Relaxed structures: CuGa4AlTe8

In CuGa4AlTe8, one Ga atom in 8 was replaced by Si or In. All runs used one cell of 28 atoms, in which the atoms and the lattice relaxed.

Si substituting for Ga in CuGa4AlTe8 (P-42m), 1 in 8, spin-polarized, relaxed in r2SCAN (VASP):
28
Lattice="6.0039 5.9902 0 5.9901 -5.9762 0 -0.0069 -5.9832 -11.9246" pbc="T T T"
Te 7.541 -7.54 -10.58
Te 10.436 -4.405 -10.58
Te 4.513 -4.41 -10.515
Te 7.474 -1.559 -10.515
Ga 8.989 -5.973 -9.064
Ga 5.987 -8.968 -9.016
Ga 2.992 -5.98 -9
Si 5.994 -2.985 -8.99
Te 7.389 -4.558 -7.388
Te 4.598 -1.411 -7.388
Te 4.579 -7.388 -7.336
Te 1.404 -4.571 -7.336
Al 3.009 -3 -5.96
Al 8.979 -2.97 -5.96
Te 4.6 -4.565 -4.561
Te 1.427 -1.391 -4.603
Te 7.387 -1.405 -4.561
Te 4.57 1.398 -4.603
Ga 5.994 -2.985 -2.86
Ga 2.998 0.003 -2.907
Ga 8.995 0.01 -2.918
Ga 6 2.999 -2.943
Te 10.425 -1.556 -1.381
Te 7.566 1.577 -1.381
Te 7.539 -4.462 -1.326
Te 4.448 -1.508 -1.326
Cu 6.041 0.029 -0.011
Cu 11.95 -0.008 -0.011

Si substituting for Ga in CuGa4AlTe8 (P-42m), 1 in 8, spin-polarized, relaxed in PBEsol (VASP):
28
Lattice="5.9403 5.9284 0 5.9281 -5.9162 0 -0.0061 -5.9223 -11.701" pbc="T T T"
Te 7.49 -7.494 -10.443
Te 4.421 -4.335 -10.391
Te 10.3 -4.332 -10.443
Te 7.441 -1.575 -10.391
Ga 5.925 -8.877 -8.858
Ga 8.895 -5.913 -8.913
Ga 2.961 -5.919 -8.842
Si 5.931 -2.955 -8.839
Te 4.567 -7.276 -7.174
Te 1.355 -4.562 -7.174
Te 7.27 -4.556 -7.22
Te 4.592 -1.354 -7.22
Al 2.985 -2.97 -5.847
Al 8.878 -2.941 -5.847
Te 4.594 -4.556 -4.493
Te 7.269 -1.354 -4.493
Te 1.379 -1.337 -4.55
Te 4.555 1.343 -4.55
Ga 5.937 2.967 -2.882
Ga 5.931 -2.955 -2.78
Ga 2.967 0.003 -2.844
Ga 8.901 0.009 -2.849
Te 10.285 -1.574 -1.296
Te 7.518 1.592 -1.296
Te 7.498 -4.394 -1.234
Te 4.365 -1.516 -1.234
Cu 5.973 0.034 -0.005
Cu 11.83 -0.016 -0.005

In substituting for Ga in CuGa4AlTe8 (P-42m), 1 in 8, relaxed in r2SCAN (VASP):
28
Lattice="5.9949 6.0037 0 5.9805 -5.9892 0 -0.0072 -5.9965 -12.0645" pbc="T T T"
Te 4.355 -4.511 -10.777
Te 7.613 -1.471 -10.777
Te 7.527 -7.525 -10.659
Te 10.422 -4.446 -10.659
Ga 5.977 -8.987 -9.127
Ga 2.987 -5.993 -9.136
Ga 8.974 -5.986 -9.09
In 5.984 -2.991 -9.142
Te 4.573 -7.4 -7.456
Te 1.4 -4.586 -7.456
Te 7.451 -4.633 -7.343
Te 4.517 -1.348 -7.343
Al 2.947 -2.998 -6.011
Al 9.021 -2.984 -6.011
Te 4.552 -4.586 -4.639
Te 1.38 -1.422 -4.583
Te 7.416 -1.396 -4.639
Te 4.607 1.429 -4.583
Ga 5.984 -2.991 -2.998
Ga 2.994 0.004 -2.942
Ga 8.982 0.011 -2.939
Ga 5.991 3.005 -2.896
Te 7.517 -4.414 -1.424
Te 4.451 -1.568 -1.424
Te 10.43 -1.513 -1.366
Te 7.533 1.535 -1.366
Cu 5.983 -5.947 -0.026
Cu 5.985 -0.035 -0.026

In substituting for Ga in CuGa4AlTe8 (P-42m), 1 in 8, relaxed in PBEsol (VASP):
28
Lattice="5.937 5.9462 0 5.924 -5.9331 0 -0.0065 -5.9397 -11.8557" pbc="T T T"
Te 4.284 -4.435 -10.647
Te 7.57 -1.492 -10.647
Te 7.483 -7.484 -10.533
Te 10.295 -4.376 -10.533
Ga 5.921 -8.903 -8.98
Ga 2.959 -5.936 -8.989
Ga 8.889 -5.93 -8.951
In 5.927 -2.963 -8.989
Te 4.568 -7.293 -7.306
Te 1.35 -4.58 -7.306
Te 7.345 -4.63 -7.191
Te 4.509 -1.297 -7.191
Al 2.919 -2.97 -5.909
Al 8.935 -2.957 -5.909
Te 4.544 -4.58 -4.584
Te 7.311 -1.347 -4.584
Te 1.33 -1.374 -4.523
Te 4.6 1.381 -4.523
Ga 5.927 -2.963 -2.939
Ga 2.965 0.003 -2.88
Ga 8.896 0.01 -2.877
Ga 5.934 2.976 -2.829
Te 7.475 -4.342 -1.346
Te 4.38 -1.585 -1.346
Te 10.303 -1.525 -1.284
Te 7.489 1.545 -1.284
Cu 5.932 -5.894 -0.022
Cu 5.922 -0.033 -0.022
